Relaxed surfaces of TlTe2 (Cmcm)

Miller indices refer to the conventional cell with roughly a = 11.5 Å, b = 8.8 Å, c = 4.5 Å. A slab's termination, or an adsorbate's site, needn't be the most stable one. Unless it was free, the lattice is the bulk crystal's, which may come from another functional.

A (001) slab with N added as an adsorbate (1 N, 16 Te and 8 Tl atoms), relaxed in RPBE with the first 15 atoms held:
25
Lattice="7.4621 0 0 -3.4743 14.3815 0 0 0 23.4347" pbc="T T F"
Tl 1.006 8.596 6.044
Te 5.036 8.106 6.16
Te 2.43 11.732 6.191
Te -0.98 6.368 8.101
Te 3.746 9.947 8.051
Tl -2.429 13.386 8.075
Tl 3.098 5.674 8.271
Te 1.098 13.485 8.3
Te 1.66 2.532 8.469
Te 2.993 0.871 10.467
Tl 6.455 1.324 10.467
Te 0.355 4.539 10.467
Te 4.987 8.062 10.467
Tl 0.987 8.515 10.467
Te 2.348 11.73 10.467
Te 3.625 9.729 12.409
Tl -2.347 12.971 12.735
Te -0.878 6.281 12.783
Te 1.079 13.513 12.813
Tl 2.669 5.962 12.899
Te 1.46 2.361 13.237
N 0.027 2.962 14.567
Te 3.115 0.627 14.904
Te 0.156 4.942 15.1
Tl 6.393 1.019 15.614

A (001) slab with N added as an adsorbate (1 N, 16 Te and 8 Tl atoms), relaxed in RPBE with the first 15 atoms held:
25
Lattice="7.4621 0 0 -3.4743 14.3815 0 0 0 23.4347" pbc="T T F"
Tl 1.006 8.596 6.044
Te 5.036 8.106 6.16
Te 2.43 11.732 6.191
Te -0.98 6.368 8.101
Te 3.746 9.947 8.051
Tl -2.429 13.386 8.075
Tl 3.098 5.674 8.271
Te 1.098 13.485 8.3
Te 1.66 2.532 8.469
Te 2.993 0.871 10.467
Tl 6.455 1.324 10.467
Te 0.355 4.539 10.467
Te 4.987 8.062 10.467
Tl 0.987 8.515 10.467
Te 2.348 11.73 10.467
Te 3.584 9.67 12.432
Te -0.954 6.248 12.628
Tl -2.303 12.897 12.814
Tl 2.875 6.145 12.865
Te 1.435 2.503 13.115
Te 1.14 13.621 13.141
N 1.327 0.827 14.326
Te 0.374 4.674 14.753
Te 3.004 0.133 15.327
Tl 6.379 1.373 15.297

A (001) slab (16 Te and 8 Tl atoms), relaxed in RPBE with the first 15 atoms held:
24
Lattice="7.4621 0 0 -3.4743 14.3815 0 0 0 23.4347" pbc="T T F"
Tl 1.006 8.596 6.044
Te 5.036 8.106 6.16
Te 2.43 11.732 6.191
Te -0.98 6.368 8.101
Te 3.746 9.947 8.051
Tl -2.429 13.386 8.075
Tl 3.098 5.674 8.271
Te 1.098 13.485 8.3
Te 1.66 2.532 8.469
Te 2.993 0.871 10.467
Tl 6.455 1.324 10.467
Te 0.355 4.539 10.467
Te 4.987 8.062 10.467
Tl 0.987 8.515 10.467
Te 2.348 11.73 10.467
Te 3.651 9.722 12.462
Te -0.906 6.299 12.624
Tl -2.352 12.87 12.669
Te 1.021 13.558 12.825
Te 1.74 2.747 12.895
Tl 2.997 6.185 12.856
Te 0.424 4.535 14.745
Te 3.044 0.911 14.773
Tl 6.472 1.406 14.915
